Relaxed surfaces of Ba6NbTlRu4O18 (P-3m1)

Miller indices refer to the conventional cell with roughly a = 5.8 Å, c = 15.6 Å. A slab's termination, or an adsorbate's site, needn't be the most stable one. Unless it was free, the lattice is the bulk crystal's, which may come from another functional.

A (20-21) slab (36 Ba, 6 Nb, 108 O, 24 Ru and 6 Tl atoms, net moment 0.3 μB), relaxed in r2SCAN+rVV10 with the first 113 atoms held:
180
Lattice="5.7702 0 0 2.8851 31.4762 0 0 0 32.904" pbc="T T F"
Ba 5.77 0.301 12.148
O 1.454 15.783 12.113
O 4.316 15.783 12.113
O 4.218 26.867 12.138
O 7.323 26.867 12.138
Ba 2.885 10.927 12.169
O 5.77 11.099 12.325
O 2.885 24.418 12.591
O 1.39 8.666 12.68
O 4.38 8.666 12.68
Ba 5.77 24.53 12.67
Ba 5.77 4.566 12.834
Nb 2.885 14.548 12.752
O 4.38 20.431 12.824
O 7.161 20.431 12.824
O 2.885 4.678 12.913
O 5.77 17.997 13.178
Ba 2.885 18.169 13.334
O 1.552 2.229 13.366
O 4.218 2.229 13.366
O 1.454 13.314 13.39
O 4.316 13.314 13.39
Ba 5.77 28.795 13.355
O 2.885 29.049 13.409
Ru 5.77 9.448 13.619
Ru 2.885 0.863 13.925
Ru 5.77 12.098 14.045
Tl 2.885 22.219 13.985
Ru 2.885 3.514 14.352
O 1.333 10.732 14.605
O 4.437 10.732 14.605
O 2.885 15.389 14.561
Ba 5.77 15.643 14.615
Ba 2.885 26.268 14.636
O 4.316 31.124 14.58
O 7.224 31.124 14.58
O 5.77 26.44 14.792
O 5.77 8.283 15.058
Ba 2.885 8.395 15.136
O 4.38 24.007 15.147
O 7.161 24.007 15.147
Nb 2.885 29.89 15.219
O 1.495 4.296 15.29
O 4.276 4.296 15.29
Ba 5.77 19.908 15.301
O 2.885 20.02 15.379
O 2.885 1.863 15.645
Ba 5.77 2.035 15.801
Ba 2.885 12.66 15.822
O 4.218 17.571 15.833
O 7.323 17.571 15.833
O 5.77 12.914 15.876
O 4.316 28.655 15.857
O 7.224 28.655 15.857
Ru 5.77 24.789 16.086
Ru 2.885 16.205 16.392
Tl 5.77 6.084 16.452
Ru 5.77 27.44 16.512
Ru 2.885 18.855 16.818
O 1.431 14.989 17.047
O 4.339 14.989 17.047
O 2.885 30.731 17.028
Ba 5.77 10.133 17.103
O 4.437 26.074 17.071
O 7.103 26.074 17.071
Ba 5.77 30.984 17.082
O 2.885 10.306 17.259
O 5.77 23.625 17.525
O 1.495 7.872 17.614
O 4.276 7.872 17.614
Ba 2.885 23.737 17.603
Nb 5.77 13.755 17.685
Ba 2.885 3.773 17.767
O 5.77 3.885 17.846
O 4.276 19.637 17.757
O 7.265 19.637 17.757
O 2.885 17.204 18.112
O 1.333 1.436 18.299
O 4.437 1.436 18.299
O 1.431 12.52 18.324
O 4.339 12.52 18.324
Ba 5.77 17.376 18.268
Ba 2.885 28.002 18.289
O 5.77 28.255 18.343
Ru 2.885 8.654 18.552
Ru 5.77 0.07 18.859
Tl 5.77 21.426 18.919
Ru 2.885 11.305 18.979
Ru 5.77 2.72 19.285
O 1.552 9.939 19.538
O 4.218 9.939 19.538
O 5.77 14.596 19.495
Ba 2.885 14.849 19.549
O 4.339 30.331 19.514
O 7.201 30.331 19.514
Ba 5.77 25.475 19.57
O 2.885 25.647 19.726
O 2.885 7.49 19.991
Ba 5.77 7.602 20.07
O 4.276 23.214 20.08
O 7.265 23.214 20.08
O 1.39 3.502 20.224
O 4.38 3.502 20.224
Ba 2.885 19.114 20.234
Nb 5.77 29.096 20.152
O 5.77 19.226 20.313
O 5.77 1.069 20.579
Ba 2.885 1.241 20.735
Ba 5.77 11.867 20.756
O 4.437 16.777 20.766
O 7.103 16.777 20.766
O 4.339 27.862 20.791
O 7.201 27.862 20.791
O 5.77 5.438 7.969
Ba 2.885 5.031 8.063
O 1.332 2.985 8.433
O 4.438 2.985 8.433
O 5.77 29.522 8.682
Ba 2.885 29.642 8.678
Ru 5.77 1.713 9.058
Ru 5.77 4.253 9.348
O 1.409 0.355 9.604
O 4.361 0.355 9.604
O 2.885 27.304 9.85
Ba 5.77 26.972 9.854
Nb 5.77 30.649 10.198
O 1.406 5.013 10.326
O 4.364 5.013 10.326
O 4.318 24.789 10.278
O 7.223 24.789 10.278
O 5.77 20.909 10.448
Ba 2.885 20.681 10.587
O 5.77 2.6 10.771
Ba 2.885 2.732 10.87
O 4.453 18.389 10.956
O 7.087 18.389 10.956
O 4.319 29.466 10.998
O 7.221 29.466 10.998
O 2.885 13.466 11.143
Ba 5.77 13.631 11.146
Ru 2.885 25.534 11.094
Tl 2.885 6.936 11.356
Ru 5.77 17.078 11.512
Ru 2.885 28.218 11.616
Ru 5.77 19.71 11.807
O 2.885 0.076 12.096
O 2.885 12.086 20.817
Ru 2.885 23.931 21.087
Ru 5.77 15.397 21.289
Ru 2.885 26.584 21.393
Tl 2.885 5.219 21.547
Ru 5.77 18.084 21.778
Ba 2.885 30.025 21.754
O 5.77 30.179 21.764
O 1.446 14.168 21.916
O 4.324 14.168 21.916
Ba 2.885 9.421 22.033
O 4.196 25.231 21.958
O 7.344 25.231 21.958
O 5.77 9.559 22.135
Ba 5.77 23.149 22.347
O 2.885 22.642 22.449
O 1.407 7.143 22.574
O 4.364 7.143 22.574
O 4.312 18.895 22.634
O 7.228 18.895 22.634
Nb 2.885 12.968 22.705
O 5.77 16.37 23.048
Ba 2.885 16.556 23.002
O 1.407 11.796 23.305
O 4.363 11.796 23.305
Ru 5.77 7.9 23.554
Tl 2.885 20.46 23.801
Ru 5.77 10.437 23.854
Ba 5.77 13.983 24.212
O 2.885 14.107 24.229
O 1.331 9.164 24.476
O 4.439 9.164 24.476
Ba 2.885 7.118 24.836
O 5.77 6.71 24.929

A (20-23) slab (36 Ba, 6 Nb, 108 O, 24 Ru and 6 Tl atoms, net moment 0.2 μB), relaxed in r2SCAN+rVV10 with the first 91 atoms held:
180
Lattice="5.7702 0 0 2.8851 34.504 0 0 0 31.2487" pbc="T T F"
Nb 5.77 13.995 12.249
Ba 5.77 29.646 12.401
O 1.431 12.63 12.507
O 4.339 12.63 12.507
O 2.885 29.873 12.525
O 2.885 7.333 12.667
O 4.38 24.545 12.748
O 7.161 24.545 12.748
Ba 5.77 7.417 12.774
Ru 2.885 11.278 12.787
O 1.552 9.809 12.933
O 4.218 9.809 12.933
Ru 2.885 19.131 12.877
Ba 2.885 26.858 12.906
O 5.77 26.978 13.104
Tl 2.885 4.826 13.374
O 2.885 17.179 13.644
Ba 5.77 17.299 13.842
O 4.437 34.348 13.815
O 7.103 34.348 13.815
Ru 5.77 25.026 13.871
Ba 5.77 2.236 13.974
O 4.276 19.611 14
O 7.265 19.611 14
Ru 5.77 32.879 13.961
O 2.885 2.32 14.081
O 5.77 14.284 14.223
O 4.316 31.527 14.24
O 7.224 31.527 14.24
Ba 2.885 14.511 14.347
Nb 2.885 30.162 14.499
Ba 5.77 11.308 14.651
O 2.885 11.536 14.775
O 4.316 28.796 14.758
O 7.224 28.796 14.758
O 5.77 23.499 14.917
O 1.39 6.208 14.998
O 4.38 6.208 14.998
Ba 2.885 23.584 15.025
Ru 5.77 27.444 15.038
Ru 2.885 0.793 15.127
Ba 2.885 8.521 15.156
O 4.437 25.975 15.183
O 7.103 25.975 15.183
O 5.77 8.641 15.355
Tl 5.77 20.993 15.624
O 5.77 33.345 15.894
Ru 5.77 6.689 16.122
O 4.437 16.01 16.065
O 7.103 16.01 16.065
Ba 2.885 33.465 16.093
Ru 5.77 14.541 16.211
Ba 2.885 18.402 16.224
O 1.495 1.274 16.25
O 4.276 1.274 16.25
O 5.77 18.487 16.332
O 1.454 13.19 16.491
O 4.316 13.19 16.491
O 2.885 30.45 16.473
Ba 5.77 30.678 16.597
Nb 2.885 11.824 16.75
Ba 2.885 27.474 16.902
O 1.454 10.459 17.008
O 4.316 10.459 17.008
O 5.77 27.702 17.026
O 5.77 5.161 17.168
O 4.276 22.374 17.249
O 7.265 22.374 17.249
Ba 2.885 5.246 17.275
Ru 5.77 9.107 17.288
O 1.333 7.638 17.434
O 4.437 7.638 17.434
Ru 5.77 16.959 17.377
Ba 5.77 24.687 17.406
O 2.885 24.807 17.605
Tl 5.77 2.655 17.875
O 5.77 15.007 18.144
Ba 2.885 15.128 18.343
O 4.218 32.177 18.316
O 7.323 32.177 18.316
Ru 2.885 22.855 18.372
Ba 2.885 0.065 18.474
O 4.38 17.44 18.501
O 7.161 17.44 18.501
Ru 2.885 30.708 18.461
O 5.77 0.149 18.582
O 2.885 12.113 18.724
O 4.339 29.356 18.741
O 7.201 29.356 18.741
Ba 5.77 12.34 18.848
Nb 5.77 27.99 19
O 5.77 31.78 8.142
Ba 2.885 31.902 8.178
O 4.318 26.8 8.311
O 7.223 26.8 8.311
Ba 5.77 29.021 8.493
O 2.885 29.303 8.593
Ru 2.885 27.291 9.296
O 1.323 2.089 9.354
O 4.447 2.089 9.354
Ru 5.77 0.685 9.584
O 5.77 4.589 9.645
Ba 2.885 4.363 9.685
O 4.294 33.713 9.713
O 7.246 33.713 9.713
Nb 5.77 32.401 9.927
O 4.318 31.024 10.331
O 7.222 31.024 10.331
O 5.77 13.431 10.412
Ba 2.885 13.53 10.409
O 2.885 25.777 10.435
Ba 5.77 25.914 10.48
Ru 5.77 3.039 10.58
O 1.451 8.366 10.563
O 4.319 8.366 10.563
Ru 2.885 29.646 10.557
O 4.252 28.218 10.664
O 7.288 28.218 10.664
Ba 5.77 10.618 10.776
O 2.885 10.894 10.858
Tl 2.885 23.425 11.128
O 5.77 1.017 11.475
Ba 2.885 1.122 11.554
Ru 2.885 8.835 11.556
O 1.561 18.203 11.606
O 4.209 18.203 11.606
O 1.405 3.492 11.742
O 4.365 3.492 11.742
Ru 2.885 16.777 11.782
Ba 5.77 20.317 11.831
O 2.885 20.718 11.933
O 1.491 15.33 11.983
O 4.279 15.33 11.983
O 5.77 32.667 11.991
Ba 2.885 32.836 12.119
Ba 2.885 9.125 19.14
O 5.77 9.321 19.245
O 2.885 21.267 19.315
O 4.282 26.659 19.271
O 7.259 26.659 19.271
Ba 5.77 21.664 19.414
O 1.474 3.931 19.482
O 4.296 3.931 19.482
Ru 2.885 25.206 19.47
O 4.21 23.782 19.644
O 7.331 23.782 19.644
Ba 5.77 6.369 19.69
Ru 2.885 33.143 19.658
O 2.885 6.372 19.828
Tl 2.885 18.555 20.124
O 2.885 31.127 20.397
Ba 5.77 31.291 20.413
Ru 2.885 4.358 20.627
O 1.516 13.764 20.585
O 4.254 13.764 20.585
Ru 2.885 12.336 20.691
O 4.342 33.667 20.71
O 7.199 33.667 20.71
Ba 5.77 16.064 20.771
O 2.885 16.203 20.815
Ba 2.885 28.448 20.827
O 5.77 28.571 20.842
O 1.457 10.956 20.913
O 4.313 10.956 20.913
Nb 5.77 9.579 21.324
O 1.453 8.265 21.529
O 4.318 8.265 21.529
O 2.885 2.74 21.58
Ba 5.77 3.249 21.631
Ru 2.885 6.814 21.712
O 1.577 5.363 21.847
O 4.193 5.363 21.847
Ru 2.885 14.685 21.954
Tl 2.885 0.304 22.297
O 2.885 12.675 22.656
Ba 5.77 12.954 22.758
O 1.454 15.178 22.939
O 4.316 15.178 22.939
Ba 2.885 10.06 23.058
O 5.77 10.208 23.11

A (10-12) slab (36 Ba, 6 Nb, 108 O, 24 Ru and 6 Tl atoms), relaxed in r2SCAN+rVV10 with the first 80 atoms held:
180
Lattice="5.7702 0 0 0 36.9503 0 0 0 29.0501" pbc="T T F"
O 1.39 5.004 12.103
O 4.38 5.004 12.103
O 1.39 23.479 12.103
O 4.38 23.479 12.103
O 0 13.115 12.317
Ba 0 16.154 12.306
O 0 31.59 12.317
Ba 0 34.629 12.306
Ba 0 10.109 12.379
Ba 0 28.584 12.379
Ba 2.885 7.281 12.541
O 2.885 10.32 12.531
Ba 2.885 13.325 12.468
Ba 2.885 25.756 12.541
O 2.885 28.795 12.531
Ba 2.885 31.8 12.468
O 1.495 18.43 12.744
O 4.276 18.43 12.744
O 1.495 36.905 12.744
O 4.276 36.905 12.744
O 0 7.376 12.753
O 0 25.851 12.753
Ru 0 5.345 13.276
Ru 0 23.82 13.276
O 0 3.702 14.128
O 0 22.177 14.128
Ba 2.885 3.772 14.245
Ba 2.885 22.247 14.245
Ru 0 13.128 14.321
Ru 0 31.603 14.321
O 1.454 11.752 14.435
O 4.316 11.752 14.435
O 1.333 14.604 14.356
O 4.437 14.604 14.356
O 1.454 30.227 14.435
O 4.316 30.227 14.435
O 1.333 33.079 14.356
O 4.437 33.079 14.356
Tl 0 1.128 14.525
Nb 2.885 10.365 14.525
Tl 0 19.603 14.525
Nb 2.885 28.841 14.525
O 1.454 8.979 14.615
O 4.316 8.979 14.615
O 1.454 27.454 14.615
O 4.316 27.454 14.615
O 1.333 6.127 14.694
O 4.437 6.127 14.694
Ru 0 7.603 14.729
O 1.333 24.602 14.694
O 4.437 24.602 14.694
Ru 0 26.078 14.729
Ba 2.885 16.959 14.805
Ba 2.885 35.434 14.805
O 0 17.029 14.922
O 0 35.505 14.922
Ru 0 15.386 15.774
Ru 0 33.861 15.774
O 1.495 2.301 16.306
O 4.276 2.301 16.306
O 0 13.355 16.297
O 1.495 20.776 16.306
O 4.276 20.776 16.306
O 0 31.83 16.297
O 2.885 10.411 16.52
Ba 2.885 13.45 16.509
O 2.885 28.886 16.52
Ba 2.885 31.925 16.509
Ba 2.885 7.406 16.582
Ba 2.885 25.881 16.582
Ba 0 4.577 16.744
O 0 7.616 16.733
Ba 0 10.622 16.671
Ba 0 23.052 16.744
O 0 26.091 16.733
Ba 0 29.097 16.671
O 1.39 15.727 16.947
O 4.38 15.727 16.947
O 1.39 34.202 16.947
O 4.38 34.202 16.947
O 1.452 7.769 7.971
O 4.318 7.769 7.971
O 1.452 26.244 7.971
O 4.318 26.244 7.971
Ba 0 9.954 8.421
O 0 12.724 8.401
Ba 2.885 12.839 8.442
Ba 0 28.429 8.421
O 0 31.199 8.401
Ba 2.885 31.314 8.442
O 2.885 10.215 8.553
O 2.885 28.691 8.553
Ru 2.885 8.139 9.005
Ru 2.885 26.614 9.005
O 2.885 6.5 9.959
Ba 0 6.634 10.016
O 2.885 24.976 9.959
Ba 0 25.109 10.016
O 1.476 14.455 10.191
O 4.294 14.455 10.191
Ru 2.885 15.923 10.235
O 1.553 17.354 10.193
O 4.217 17.354 10.193
O 1.476 32.93 10.191
O 4.294 32.93 10.191
Ru 2.885 34.398 10.235
O 1.553 35.829 10.193
O 4.217 35.829 10.193
Tl 2.885 4.105 10.349
Nb 0 13.134 10.251
Tl 2.885 22.58 10.349
Nb 0 31.609 10.251
O 1.52 8.894 10.482
O 4.25 8.894 10.482
Ru 2.885 10.326 10.549
O 1.457 11.714 10.479
O 4.313 11.714 10.479
O 1.52 27.369 10.482
O 4.25 27.369 10.482
Ru 2.885 28.801 10.549
O 1.457 30.189 10.479
O 4.313 30.189 10.479
Ba 0 0.953 10.709
Ba 0 19.428 10.709
O 2.885 1.333 10.805
O 2.885 19.808 10.805
Ru 2.885 18.122 11.529
Ru 2.885 36.597 11.529
O 2.885 16.041 12.162
O 2.885 34.516 12.162
O 2.885 4.69 16.888
O 2.885 23.165 16.888
Ru 2.885 2.609 17.521
Ru 2.885 21.084 17.521
O 2.885 0.923 18.245
O 2.885 19.398 18.245
Ba 0 1.303 18.341
Ba 0 19.778 18.341
Ru 2.885 10.405 18.502
Ru 2.885 28.88 18.502
O 1.457 9.017 18.571
O 4.313 9.017 18.571
O 1.52 11.837 18.568
O 4.25 11.837 18.568
O 1.457 27.492 18.571
O 4.313 27.492 18.571
O 1.52 30.312 18.568
O 4.25 30.312 18.568
Tl 2.885 16.626 18.701
Tl 2.885 35.101 18.701
Ru 2.885 4.808 18.815
Nb 0 7.597 18.799
Ru 2.885 23.283 18.815
Nb 0 26.072 18.799
O 1.553 3.377 18.857
O 4.217 3.377 18.857
O 1.476 6.276 18.859
O 4.294 6.276 18.859
O 1.553 21.852 18.857
O 4.217 21.852 18.857
O 1.476 24.751 18.859
O 4.294 24.751 18.859
Ba 0 14.097 19.034
Ba 0 32.572 19.034
O 2.885 14.23 19.092
O 2.885 32.706 19.092
Ru 2.885 12.592 20.045
Ru 2.885 31.067 20.045
O 2.885 10.516 20.497
O 2.885 28.991 20.497
Ba 2.885 7.892 20.608
O 0 8.007 20.649
Ba 0 10.777 20.629
Ba 2.885 26.367 20.608
O 0 26.482 20.649
Ba 0 29.252 20.629
O 1.452 12.962 21.079
O 4.318 12.962 21.079
O 1.452 31.437 21.079
O 4.318 31.437 21.079
